Relaxed structures: P42/nmc HfO2(001) on R-3c IrF3(10-14)

6 cells of HfO2(001) on 2 of IrF3(10-14), with [110] along [1-210]; the film is strained by −3.0% and −4.2% in the plane and +2.2% along its normal. The learned potential PET-MAD placed the film on the substrate, for up to three pairs of terminations. DFT then relaxed up to 6 Å on each side of the interface, with the rest of the substrate held and the rest of the film rigid, and the same atoms of each slab alone.

The strained slab of P42/nmc HfO2(001) alone (42 Hf and 84 O atoms), relaxed in r2SCAN+rVV10:
126
Lattice="4.8882 0 0 0 14.4805 0 0 0 32" pbc="T T F"
O 1.591 2.346 7.021
O 4.035 4.759 7.021
O 1.591 7.172 7.021
O 4.035 9.586 7.021
O 1.591 11.999 7.021
O 4.035 14.413 7.021
Hf 0.369 1.138 8.014
Hf 2.813 3.551 8.014
Hf 0.369 5.965 8.014
Hf 2.813 8.378 8.014
Hf 0.369 10.792 8.014
Hf 2.813 13.205 8.014
O 4.037 2.346 9.005
O 1.592 4.759 9.005
O 4.037 7.172 9.005
O 1.592 9.586 9.005
O 4.037 11.999 9.005
O 1.592 14.413 9.005
O 1.592 2.345 9.691
O 4.037 4.759 9.691
O 1.592 7.172 9.691
O 4.037 9.586 9.691
O 1.592 11.999 9.691
O 4.037 14.412 9.691
Hf 2.811 1.135 10.708
Hf 0.367 3.549 10.708
Hf 2.811 5.962 10.708
Hf 0.367 8.376 10.708
Hf 2.811 10.789 10.708
Hf 0.367 13.202 10.708
O 4.035 2.341 11.748
O 1.591 4.754 11.748
O 4.035 7.167 11.748
O 1.591 9.581 11.748
O 4.035 11.994 11.748
O 1.591 14.408 11.748
O 1.591 2.34 12.319
O 4.035 4.754 12.319
O 1.591 7.167 12.319
O 4.035 9.581 12.319
O 1.591 11.994 12.319
O 4.035 14.407 12.319
Hf 0.365 1.137 13.367
Hf 2.809 3.55 13.367
Hf 0.365 5.963 13.367
Hf 2.809 8.377 13.367
Hf 0.365 10.79 13.367
Hf 2.809 13.204 13.367
O 4.033 2.345 14.435
O 1.589 4.759 14.435
O 4.033 7.172 14.435
O 1.589 9.586 14.435
O 4.033 11.999 14.435
O 1.589 14.412 14.435
O 1.589 2.344 14.932
O 4.033 4.758 14.932
O 1.589 7.171 14.932
O 4.033 9.585 14.932
O 1.589 11.998 14.932
O 4.033 14.411 14.932
Hf 2.811 1.137 16
Hf 0.366 3.551 16
Hf 2.811 5.964 16
Hf 0.366 8.378 16
Hf 2.811 10.791 16
Hf 0.366 13.204 16
O 4.035 2.343 17.068
O 1.591 4.756 17.068
O 4.035 7.17 17.068
O 1.591 9.583 17.068
O 4.035 11.996 17.068
O 1.591 14.41 17.068
O 1.59 2.342 17.564
O 4.034 4.755 17.564
O 1.59 7.168 17.564
O 4.034 9.582 17.564
O 1.59 11.995 17.564
O 4.034 14.409 17.564
Hf 0.365 1.137 18.631
Hf 2.809 3.55 18.631
Hf 0.365 5.963 18.631
Hf 2.809 8.377 18.631
Hf 0.365 10.79 18.631
Hf 2.809 13.204 18.631
O 4.038 2.35 19.681
O 1.594 4.763 19.681
O 4.038 7.176 19.681
O 1.594 9.59 19.681
O 4.038 12.003 19.681
O 1.594 14.417 19.681
O 1.593 2.348 20.253
O 4.037 4.762 20.253
O 1.593 7.175 20.253
O 4.037 9.589 20.253
O 1.593 12.002 20.253
O 4.037 14.415 20.253
Hf 2.807 1.135 21.292
Hf 0.363 3.549 21.292
Hf 2.807 5.962 21.292
Hf 0.363 8.376 21.292
Hf 2.807 10.789 21.292
Hf 0.363 13.202 21.292
O 4.044 2.329 22.311
O 1.6 4.743 22.311
O 4.044 7.156 22.311
O 1.6 9.57 22.311
O 4.044 11.983 22.311
O 1.6 14.396 22.311
O 1.6 2.329 22.996
O 4.044 4.742 22.996
O 1.6 7.156 22.996
O 4.044 9.569 22.996
O 1.6 11.983 22.996
O 4.044 14.396 22.996
Hf 0.374 1.125 23.988
Hf 2.818 3.538 23.988
Hf 0.374 5.952 23.988
Hf 2.818 8.365 23.988
Hf 0.374 10.779 23.988
Hf 2.818 13.192 23.988
O 4.042 2.332 24.987
O 1.598 4.746 24.987
O 4.042 7.159 24.987
O 1.598 9.572 24.987
O 4.042 11.986 24.987
O 1.598 14.399 24.987

The interface (84 F, 42 Hf, 28 Ir and 84 O atoms), relaxed in r2SCAN+rVV10:
238
Lattice="4.8882 0 0 0 14.4805 0 0 0 51.2" pbc="T T F"
F 4.47 1.744 6.656
F 0.384 5.361 6.653
F 4.47 8.985 6.656
F 0.384 12.601 6.653
F 0.892 0.145 8.429
F 3.981 3.764 8.438
F 0.892 7.385 8.429
F 3.981 11.004 8.438
Ir 4.884 1.946 8.476
Ir 4.88 5.565 8.477
Ir 4.884 9.186 8.476
Ir 4.88 12.805 8.477
F 3.294 1.272 9.482
F 1.597 4.901 9.482
F 3.294 8.512 9.482
F 1.597 12.142 9.482
F 0.8 2.373 10.356
F 4.088 5.992 10.358
F 0.8 9.614 10.356
F 4.088 13.232 10.358
Ir 2.45 1.666 11.267
F 3.306 3.479 11.255
Ir 2.436 5.286 11.268
F 1.58 7.099 11.253
Ir 2.45 8.906 11.267
F 3.306 10.719 11.255
Ir 2.436 12.526 11.268
F 1.58 14.339 11.253
F 4.091 0.898 12.138
F 0.796 4.516 12.137
F 4.091 8.138 12.138
F 0.796 11.757 12.137
F 1.655 2.024 13.081
F 3.234 5.644 13.081
F 1.655 9.264 13.081
F 3.234 12.884 13.081
Ir 0 1.28 13.938
F 4.023 3.09 13.938
Ir 0 4.9 13.938
F 0.865 6.71 13.938
Ir 0 8.52 13.938
F 4.023 10.33 13.938
Ir 0 12.14 13.938
F 0.865 13.95 13.938
F 3.234 0.536 14.794
F 1.655 4.156 14.794
F 3.234 7.776 14.794
F 1.655 11.396 14.794
F 0.789 1.704 15.732
F 4.099 5.324 15.732
F 0.789 8.944 15.732
F 4.099 12.564 15.732
Ir 2.444 0.96 16.589
F 3.309 2.77 16.589
Ir 2.444 4.58 16.589
F 1.579 6.39 16.589
Ir 2.444 8.2 16.589
F 3.309 10.01 16.589
Ir 2.444 11.82 16.589
F 1.579 13.63 16.589
F 4.099 0.216 17.445
F 0.789 3.836 17.445
F 4.099 7.456 17.445
F 0.789 11.076 17.445
F 1.655 1.384 18.384
F 3.234 5.004 18.384
F 1.655 8.624 18.384
F 3.234 12.244 18.384
Ir 0 0.64 19.24
F 4.023 2.45 19.24
Ir 0 4.26 19.24
F 0.865 6.07 19.24
Ir 0 7.88 19.24
F 4.023 9.69 19.24
Ir 0 11.5 19.24
F 0.865 13.31 19.24
F 1.655 3.516 20.097
F 3.234 7.136 20.097
F 1.655 10.756 20.097
F 3.234 14.376 20.097
F 0.818 1.024 21.041
F 4.092 4.725 20.994
F 0.782 8.321 21.013
F 4.067 11.906 21.027
F 3.368 2.1 21.827
F 3.277 9.354 21.837
Ir 2.475 0.295 21.938
Ir 2.509 3.903 21.866
F 1.588 5.706 21.915
Ir 2.404 7.552 21.87
Ir 2.44 11.17 21.953
F 1.59 12.983 22.043
F 3.949 6.797 22.899
F 4.146 14.149 22.86
F 1.071 3.091 22.995
F 0.857 10.475 23.034
F 3.457 4.285 23.527
F 1.486 8.025 23.542
F 3.38 11.698 23.654
F 1.714 0.586 23.801
F 4.238 1.885 24.395
F 4.018 9.019 24.351
F 1.02 5.519 24.582
Ir 0.007 7.228 24.63
Ir 0.012 0.028 24.739
Ir 0.148 3.729 24.666
Ir 4.761 10.802 24.874
F 0.716 12.619 25.182
F 3.655 4.311 25.994
F 1.363 7.38 26.049
F 3.327 13.988 25.957
O 3.931 6.646 26.426
O 0.787 9.813 26.445
O 1.187 3.965 26.468
F 3.18 8.896 26.491
O 3.755 11.492 26.475
O 0.754 0.153 26.574
O 3.508 2.022 26.737
Hf 2.298 5.636 27.099
Hf 2.37 10.468 27.509
Hf 4.69 13.023 27.547
Hf 2.256 0.918 27.626
Hf 4.807 8.207 27.605
Hf 4.562 3.303 27.753
O 1.454 12.091 28.14
O 1.464 6.976 28.385
O 3.245 4.66 28.568
O 1.055 2.127 28.671
O 3.48 14.221 28.652
O 3.565 9.434 28.792
O 1.113 9.422 29.102
O 0.82 4.528 29.157
O 3.906 7.123 29.214
O 3.827 11.872 29.186
O 1.001 14.172 29.21
O 3.522 2.21 29.332
Hf 2.319 8.059 30.058
Hf 2.306 12.93 30.088
Hf 2.112 3.366 30.166
Hf 4.68 0.861 30.328
Hf 4.644 5.682 30.358
Hf 4.646 10.416 30.366
O 1.167 11.684 31.147
O 1.118 6.913 31.23
O 1.089 2.086 31.321
O 3.403 4.415 31.316
O 3.433 14.061 31.301
O 3.373 9.213 31.365
O 0.961 4.519 31.82
O 0.929 9.347 31.845
O 0.977 14.139 31.84
O 3.561 1.957 31.904
O 3.537 6.803 31.852
O 3.588 11.601 31.851
Hf 2.229 0.851 32.898
Hf 4.673 3.265 32.898
Hf 2.229 5.678 32.898
Hf 4.673 8.092 32.898
Hf 2.229 10.505 32.898
Hf 4.673 12.918 32.898
O 1.008 2.06 33.966
O 3.452 4.474 33.966
O 1.008 6.887 33.966
O 3.452 9.3 33.966
O 1.008 11.714 33.966
O 3.452 14.127 33.966
O 3.452 2.059 34.462
O 1.008 4.473 34.462
O 3.452 6.886 34.462
O 1.008 9.299 34.462
O 3.452 11.713 34.462
O 1.008 14.126 34.462
Hf 4.674 0.852 35.53
Hf 2.23 3.266 35.53
Hf 4.674 5.679 35.53
Hf 2.23 8.092 35.53
Hf 4.674 10.506 35.53
Hf 2.23 12.919 35.53
O 1.01 2.058 36.598
O 3.454 4.471 36.598
O 1.01 6.884 36.598
O 3.454 9.298 36.598
O 1.01 11.711 36.598
O 3.454 14.125 36.598
O 3.453 2.056 37.094
O 1.009 4.47 37.094
O 3.453 6.883 37.094
O 1.009 9.297 37.094
O 3.453 11.71 37.094
O 1.009 14.123 37.094
Hf 2.229 0.851 38.162
Hf 4.673 3.265 38.162
Hf 2.229 5.678 38.162
Hf 4.673 8.092 38.162
Hf 2.229 10.505 38.162
Hf 4.673 12.918 38.162
O 1.013 2.064 39.211
O 3.457 4.478 39.211
O 1.013 6.891 39.211
O 3.457 9.305 39.211
O 1.013 11.718 39.211
O 3.457 14.132 39.211
O 3.457 2.063 39.783
O 1.013 4.477 39.783
O 3.457 6.89 39.783
O 1.013 9.303 39.783
O 3.457 11.717 39.783
O 1.013 14.13 39.783
Hf 4.67 0.85 40.822
Hf 2.226 3.264 40.822
Hf 4.67 5.677 40.822
Hf 2.226 8.09 40.822
Hf 4.67 10.504 40.822
Hf 2.226 12.917 40.822
O 1.019 2.044 41.842
O 3.463 4.458 41.842
O 1.019 6.871 41.842
O 3.463 9.284 41.842
O 1.019 11.698 41.842
O 3.463 14.111 41.842
O 3.463 2.044 42.526
O 1.019 4.457 42.526
O 3.463 6.871 42.526
O 1.019 9.284 42.526
O 3.463 11.698 42.526
O 1.019 14.111 42.526
Hf 2.237 0.84 43.519
Hf 4.681 3.253 43.519
Hf 2.237 5.667 43.519
Hf 4.681 8.08 43.519
Hf 2.237 10.493 43.519
Hf 4.681 12.907 43.519
O 1.017 2.047 44.518
O 3.461 4.46 44.518
O 1.017 6.874 44.518
O 3.461 9.287 44.518
O 1.017 11.701 44.518
O 3.461 14.114 44.518

The interface (84 F, 42 Hf, 28 Ir and 84 O atoms), relaxed in r2SCAN+rVV10:
238
Lattice="4.8882 0 0 0 14.4805 0 0 0 51.2" pbc="T T F"
F 0.824 5.048 6.758
F 0.824 12.288 6.758
F 3.458 6.458 7.452
F 3.458 13.698 7.452
F 3.98 3.788 8.319
F 3.98 11.029 8.319
F 0.859 0.142 8.356
Ir 4.85 1.953 8.405
Ir 4.877 5.587 8.367
F 0.859 7.382 8.356
Ir 4.85 9.193 8.405
Ir 4.877 12.827 8.367
F 3.122 1.358 9.185
F 3.122 8.598 9.185
F 1.615 4.792 9.308
F 1.615 12.032 9.308
F 0.802 2.412 10.168
F 4.02 6.077 10.16
F 0.802 9.652 10.168
F 4.02 13.318 10.16
Ir 2.428 1.655 11.057
F 3.307 3.461 11.068
Ir 2.432 5.265 11.071
F 1.56 7.078 11.061
Ir 2.428 8.895 11.057
F 3.307 10.702 11.068
Ir 2.432 12.505 11.071
F 1.56 14.318 11.061
F 4.084 0.905 11.934
F 0.795 4.486 11.943
F 4.084 8.145 11.934
F 0.795 11.726 11.943
F 1.655 2.024 12.882
F 3.234 5.644 12.882
F 1.655 9.264 12.882
F 3.234 12.884 12.882
Ir 0 1.28 13.739
F 4.023 3.09 13.739
Ir 0 4.9 13.739
F 0.865 6.71 13.739
Ir 0 8.52 13.739
F 4.023 10.33 13.739
Ir 0 12.14 13.739
F 0.865 13.95 13.739
F 3.234 0.536 14.595
F 1.655 4.156 14.595
F 3.234 7.776 14.595
F 1.655 11.396 14.595
F 0.789 1.704 15.534
F 4.099 5.324 15.534
F 0.789 8.944 15.534
F 4.099 12.564 15.534
Ir 2.444 0.96 16.39
F 3.309 2.77 16.39
Ir 2.444 4.58 16.39
F 1.579 6.39 16.39
Ir 2.444 8.2 16.39
F 3.309 10.01 16.39
Ir 2.444 11.82 16.39
F 1.579 13.63 16.39
F 4.099 0.216 17.247
F 0.789 3.836 17.247
F 4.099 7.456 17.247
F 0.789 11.076 17.247
F 1.655 1.384 18.185
F 3.234 5.004 18.185
F 1.655 8.624 18.185
F 3.234 12.244 18.185
Ir 0 0.64 19.041
F 4.023 2.45 19.041
Ir 0 4.26 19.041
F 0.865 6.07 19.041
Ir 0 7.88 19.041
F 4.023 9.69 19.041
Ir 0 11.5 19.041
F 0.865 13.31 19.041
F 1.655 3.516 19.898
F 3.234 7.136 19.898
F 1.655 10.756 19.898
F 3.234 14.376 19.898
F 0.788 1.054 20.836
F 4.053 4.684 20.82
F 0.812 8.266 20.827
F 4.137 11.907 20.849
F 1.642 12.934 21.605
Ir 2.44 0.287 21.679
F 3.286 2.105 21.672
Ir 2.418 3.917 21.701
F 1.553 5.72 21.692
Ir 2.448 7.512 21.74
Ir 2.513 11.122 21.7
F 3.35 9.309 21.791
F 4.159 14.091 22.441
F 0.838 10.358 22.526
F 0.88 3.048 22.7
F 4.027 6.847 22.777
F 3.256 4.431 23.41
F 1.645 0.617 23.502
F 1.62 7.899 23.503
F 3.46 11.521 23.473
F 1.077 12.682 24.141
F 3.909 1.659 24.229
F 0.694 5.359 24.268
Ir 4.876 14.367 24.329
Ir 4.724 3.516 24.374
Ir 0.298 10.878 24.368
Ir 0.035 7.248 24.632
F 4.271 9.142 24.828
F 1.949 10.305 25.369
F 1.195 2.448 25.518
F 3.428 4.181 25.817
O 3.63 6.944 26.199
O 1.106 7.794 26.237
O 0.541 14.342 26.247
F 0.071 11.423 26.3
O 2.789 12.761 26.514
O 0.826 4.744 26.696
O 3.607 1.854 26.792
Hf 1.88 1.151 27.212
Hf 2.015 6.109 27.161
Hf 2.049 11.141 27.315
Hf 4.371 3.573 27.625
Hf 4.522 8.221 27.555
Hf 4.312 13.361 27.653
O 3.463 9.882 27.845
O 1.04 2.41 28.405
O 3.041 4.965 28.498
O 2.957 0.051 28.635
O 0.726 12.059 28.55
O 0.856 6.984 28.682
O 0.897 9.554 28.859
O 3.309 7.482 29.043
O 3.143 12.034 29.072
O 0.559 14.442 29.062
O 3.447 2.628 29.286
O 0.468 4.562 29.265
Hf 4.438 10.721 29.919
Hf 4.278 5.93 30.085
Hf 4.278 1.13 30.2
Hf 1.888 3.538 30.151
Hf 1.812 8.274 30.206
Hf 1.836 13.22 30.164
O 3.116 9.65 30.973
O 0.524 11.96 31.138
O 0.697 2.285 31.208
O 3.051 4.821 31.234
O 3.077 14.417 31.239
O 0.53 7.144 31.26
O 2.967 7.264 31.72
O 0.672 9.535 31.656
O 0.654 14.349 31.711
O 3.089 2.329 31.759
O 0.633 4.729 31.759
O 2.943 12.067 31.758
Hf 1.838 1.127 32.782
Hf 4.282 3.54 32.782
Hf 1.838 5.954 32.782
Hf 4.282 8.367 32.782
Hf 1.838 10.78 32.782
Hf 4.282 13.194 32.782
O 0.617 2.336 33.85
O 3.061 4.749 33.85
O 0.617 7.162 33.85
O 3.061 9.576 33.85
O 0.617 11.989 33.85
O 3.061 14.403 33.85
O 3.062 2.335 34.346
O 0.618 4.748 34.346
O 3.062 7.161 34.346
O 0.618 9.575 34.346
O 3.062 11.988 34.346
O 0.618 14.402 34.346
Hf 4.283 1.128 35.414
Hf 1.839 3.541 35.414
Hf 4.283 5.954 35.414
Hf 1.839 8.368 35.414
Hf 4.283 10.781 35.414
Hf 1.839 13.195 35.414
O 0.619 2.333 36.482
O 3.063 4.746 36.482
O 0.619 7.16 36.482
O 3.063 9.573 36.482
O 0.619 11.987 36.482
O 3.063 14.4 36.482
O 3.062 2.332 36.978
O 0.618 4.745 36.978
O 3.062 7.159 36.978
O 0.618 9.572 36.978
O 3.062 11.985 36.978
O 0.618 14.399 36.978
Hf 1.838 1.127 38.046
Hf 4.282 3.54 38.046
Hf 1.838 5.954 38.046
Hf 4.282 8.367 38.046
Hf 1.838 10.78 38.046
Hf 4.282 13.194 38.046
O 0.622 2.34 39.095
O 3.066 4.753 39.095
O 0.622 7.167 39.095
O 3.066 9.58 39.095
O 0.622 11.994 39.095
O 3.066 14.407 39.095
O 3.066 2.339 39.667
O 0.622 4.752 39.667
O 3.066 7.165 39.667
O 0.622 9.579 39.667
O 3.066 11.992 39.667
O 0.622 14.406 39.667
Hf 4.28 1.126 40.706
Hf 1.836 3.539 40.706
Hf 4.28 5.952 40.706
Hf 1.836 8.366 40.706
Hf 4.28 10.779 40.706
Hf 1.836 13.193 40.706
O 0.628 2.32 41.725
O 3.072 4.733 41.725
O 0.628 7.146 41.725
O 3.072 9.56 41.725
O 0.628 11.973 41.725
O 3.072 14.387 41.725
O 3.073 2.319 42.41
O 0.629 4.733 42.41
O 3.073 7.146 42.41
O 0.629 9.56 42.41
O 3.073 11.973 42.41
O 0.629 14.386 42.41
Hf 1.847 1.115 43.403
Hf 4.291 3.529 43.403
Hf 1.847 5.942 43.403
Hf 4.291 8.356 43.403
Hf 1.847 10.769 43.403
Hf 4.291 13.182 43.403
O 0.626 2.322 44.402
O 3.07 4.736 44.402
O 0.626 7.149 44.402
O 3.07 9.563 44.402
O 0.626 11.976 44.402
O 3.07 14.39 44.402
